Relaxed crystal structures

Mg2MnO3 (I4/mmm), relaxed in r2SCAN+U:
{"group": "I4/mmm", "cell": {"a": 3.04, "c": 12.89}, "sites": [["Mn", "2a", 0, 0, 0], ["Mg", "4e", 0, 0, 0.3321], ["O", "2b", 0, 0, 0.5], ["O", "4e", 0, 0, 0.1706]]}

Mg2MnO3 (P-3m1), relaxed in r2SCAN+U:
{"group": "P-3m1", "cell": {"a": 3.023, "c": 14.957}, "sites": [["Mg", "1a", 0, 0, 0], ["Mg", "1b", 0, 0, 0.5], ["Mg", "2d", "1/3", "2/3", 0.3385], ["Mn", "2d", "1/3", "2/3", 0.8307], ["O", "2d", "1/3", "2/3", 0.0791], ["O", "2c", 0, 0, 0.2595], ["O", "2d", "1/3", "2/3", 0.5807]]}

Mg2MnO3 (P-3m1), relaxed in r2SCANh:
{"group": "P-3m1", "cell": {"a": 3.01, "c": 14.896}, "sites": [["O", "1a", 0, 0, 0], ["Mn", "2d", "1/3", "2/3", 0.0884], ["O", "2d", "1/3", "2/3", 0.8217], ["Mg", "2c", 0, 0, 0.2575], ["O", "2d", "1/3", "2/3", 0.3384], ["Mg", "2d", "1/3", "2/3", 0.5808], ["O", "1b", 0, 0, 0.5]]}

Mg2MnO3 (P2/c), relaxed in r2SCAN+U:
{"group": "P2/c", "cell": {"a": 14.959, "b": 3.019, "c": 5.239, "beta": 90.03}, "sites": [["Mg", "2e", 0, 0.2496, 0.25], ["Mg", "2f", 0.5, 0.25, 0.25], ["Mg", "4g", 0.3385, 0.2498, 0.5829], ["Mn", "4g", 0.8307, 0.2602, 0.5836], ["O", "4g", 0.0791, 0.2478, 0.5836], ["O", "4g", 0.2595, 0.2474, 0.2493], ["O", "4g", 0.5807, 0.2502, 0.5836]]}

Mg2MnO3 (P2/c), relaxed in HSE06:
{"group": "P2/c", "cell": {"a": 14.924, "b": 3.015, "c": 5.233, "beta": 90.05}, "sites": [["Mg", "2e", 0, 0.2489, 0.25], ["Mg", "2f", 0.5, 0.25, 0.25], ["Mg", "4g", 0.3383, 0.2495, 0.5826], ["Mn", "4g", 0.8308, 0.2621, 0.5837], ["O", "4g", 0.0794, 0.2478, 0.5838], ["O", "4g", 0.259, 0.2474, 0.2489], ["O", "4g", 0.5808, 0.2503, 0.5837]]}
